Relaxed surfaces of CuSiON (Cmce)

Miller indices refer to the conventional cell with roughly a = 5.8 Å, b = 13.0 Å, c = 5.1 Å. A slab's termination, or an adsorbate's site, needn't be the most stable one. Unless it was free, the lattice is the bulk crystal's, which may come from another functional.

A (131) slab (16 Cu, 16 N, 16 O and 16 Si atoms), relaxed in r2SCAN:
64
Lattice="7.6736 0 0 1.1732 8.6916 0 0 0 24.601" pbc="T T F"
O 2.892 4.257 7.143
Cu 4.325 5.387 7.071
N 6.077 6.195 7.134
Cu 7.064 7.824 7.241
N 6.778 0.792 7.444
O 6.213 3.469 7.857
Si 6.833 4.953 7.972
O 1.375 2.282 8.149
Si 0.518 0.929 8.372
Si 5.971 1.943 8.356
Si 2.013 3.794 8.372
N 0.722 4.967 8.606
Cu 1.594 6.661 8.678
O 4.455 1.765 8.844
Cu 5.422 6.757 8.808
N 2.494 8.288 8.917
O 6.984 1.724 9.785
N 2.877 3.751 9.905
Cu 3.813 5.408 10.136
Si 3.733 2.31 10.228
Cu 7.643 5.421 10.32
Si 3.327 8.318 10.382
N 4.588 7.141 10.462
O 2.748 1.118 10.707
O 6.849 8.543 11.075
Si 6.257 1.355 11.281
N 5.005 2.537 11.393
Cu 2.05 4.313 11.514
Cu 5.797 4.275 11.618
Si 5.821 7.388 11.624
O 2.286 8.006 11.602
N 6.703 5.922 11.948
N 7.291 1.366 12.653
Cu 0.524 3.013 12.983
O 5.208 7.974 12.999
Si 1.673 8.592 12.977
Cu 4.271 2.976 13.087
N 1.316 4.751 13.208
Si 7.738 5.934 13.32
O 8.318 7.437 13.526
O 3.572 6.171 13.894
N 1.733 0.148 14.139
Si 4.167 7.662 14.219
Cu 6.352 1.868 14.281
Si 2.588 4.978 14.373
Cu 2.507 1.88 14.465
N 3.444 3.537 14.696
O 7.01 5.564 14.816
N 5 7.692 15.684
Cu 0.898 0.531 15.793
O 1.866 5.523 15.757
Cu 4.727 0.627 15.923
N 5.599 2.321 15.995
Si 4.308 3.494 16.229
Si 8.024 5.345 16.245
Si 5.803 6.359 16.228
O 4.946 5.006 16.452
Si 7.162 2.335 16.629
O 7.781 3.819 16.744
N 7.216 6.496 17.157
Cu 8.104 8.156 17.36
N 0.244 1.093 17.467
Cu 1.996 1.902 17.53
O 3.429 3.031 17.458

A (021) slab (12 Cu, 12 N, 12 O and 12 Si atoms), relaxed in r2SCAN:
48
Lattice="5.7667 0 0 2.8833 8.2829 0 0 0 26.1607" pbc="T T F"
O 5.685 3.378 7.202
Cu 4.973 1.647 7.398
O 2.824 2.694 8.669
Si 5.771 3.915 8.685
N 4.381 0.493 8.877
Cu 7.17 6.893 8.886
Si 2.869 4.224 9.049
N 7.148 4.994 9.027
N 1.467 0.384 9.06
N 4.38 4.932 9.132
Cu 4.409 6.825 9.054
Si 2.892 1.192 9.4
Si 5.814 1.029 9.729
O 5.846 2.698 9.816
Cu 7.261 5.314 10.935
O 2.981 1.647 10.982
Cu 4.256 5.22 11.029
O 5.691 0.552 11.294
Si 2.9 1.163 12.527
O 5.744 7.821 12.507
N 7.209 5.545 12.815
Si 5.765 0.887 12.867
N 4.324 5.513 12.904
Cu 1.37 3.654 13.021
Cu 4.397 3.629 13.14
N 4.325 1.738 13.345
N 1.443 1.769 13.256
Si 5.769 6.396 13.294
Si 2.867 6.12 13.634
O 2.906 7.745 13.653
O 5.842 6.731 14.866
Cu 1.51 2.063 15.132
Cu 4.273 1.969 15.226
O 2.785 5.635 15.178
O 5.688 4.585 16.344
Si 5.72 6.254 16.432
Si 2.875 6.091 16.761
N 1.387 2.351 17.029
Cu 1.358 0.458 17.106
N 4.386 2.288 17.133
Si 2.898 3.059 17.112
N 4.3 6.899 17.101
Cu 4.363 0.389 17.275
N 7.152 6.79 17.284
Si 5.762 3.368 17.476
O 2.942 4.589 17.491
Cu 6.56 5.635 18.763
O 5.849 3.905 18.958

A (110) slab (8 Cu, 8 N, 8 O and 8 Si atoms), relaxed in r2SCAN with the first 16 atoms held:
32
Lattice="5.0626 0 0 0 7.1617 0 0 0 23.1938" pbc="T T F"
N 3.797 6.515 9.709
Si 1.489 2.501 9.9
O 2.999 1.944 10.145
Cu 0 5.194 10.209
Cu 2.531 5.254 10.346
O 0.468 1.342 10.409
Si 4.021 0.785 10.654
N 1.266 3.933 10.845
N 3.797 0.514 12.349
Si 1.042 3.661 12.539
O 4.595 3.104 12.784
Cu 2.531 6.355 12.848
O 2.063 2.503 13.049
Cu 0 6.415 12.985
Si 3.573 1.946 13.294
N 1.266 5.093 13.484
N 3.784 5.1 7.117
O 4.554 0.591 7.399
O 2.083 0.006 7.632
Cu 2.528 3.883 7.592
Si 0.951 1.069 7.693
Cu 5.056 3.955 7.685
Si 3.583 6.487 7.965
N 1.246 2.62 8.19
N 3.817 1.827 15.004
Si 1.48 5.122 15.229
Cu 0.007 0.492 15.509
Si 4.112 3.378 15.5
Cu 2.535 0.564 15.602
O 2.979 4.441 15.562
O 0.508 3.855 15.795
N 1.278 6.509 16.077

A (001) slab (12 Cu, 12 N, 12 O and 12 Si atoms), relaxed in r2SCAN:
48
Lattice="5.7667 0 0 2.8833 6.5556 0 0 0 29.3279" pbc="T T F"
O 5.77 3.625 7.517
Cu 5.761 5.409 7.855
N 1.415 1.383 8.355
N 4.356 1.384 8.354
Si 5.769 2.39 8.517
Si 2.885 2.079 8.605
O 2.885 3.589 9.158
Cu 4.357 6.488 9.523
Cu 7.177 6.486 9.52
O 5.768 2.913 10.106
Si 2.884 4.227 10.674
N 4.327 5.144 10.873
N 7.208 5.145 10.872
Si 5.768 4.194 11.087
O 2.883 2.941 11.668
Cu 1.369 0.008 12.122
Cu 4.399 0.009 12.12
O 5.768 3.626 12.618
Si 2.884 2.337 13.183
N 1.44 1.411 13.397
N 4.328 1.411 13.396
Si 5.767 2.347 13.621
O 2.884 3.611 14.192
Cu 1.51 0 14.665
Cu 4.256 0 14.663
O 5.766 2.945 15.136
Si 2.883 4.209 15.707
N 4.322 5.144 15.931
N 7.21 5.144 15.931
Si 5.766 4.219 16.145
O 2.882 2.93 16.71
Cu 4.251 6.546 17.208
Cu 7.281 6.548 17.206
O 5.767 3.615 17.66
Si 2.882 2.361 18.241
N 1.442 1.411 18.456
N 4.323 1.411 18.455
Si 5.766 2.329 18.654
O 2.882 3.643 19.222
Cu 1.473 0.069 19.808
Cu 4.293 0.068 19.804
O 5.765 2.967 20.17
Si 5.765 4.476 20.723
Si 2.881 4.165 20.811
N 4.294 5.171 20.974
N 7.235 5.172 20.973
Cu 2.889 1.147 21.473
O 2.88 2.931 21.811
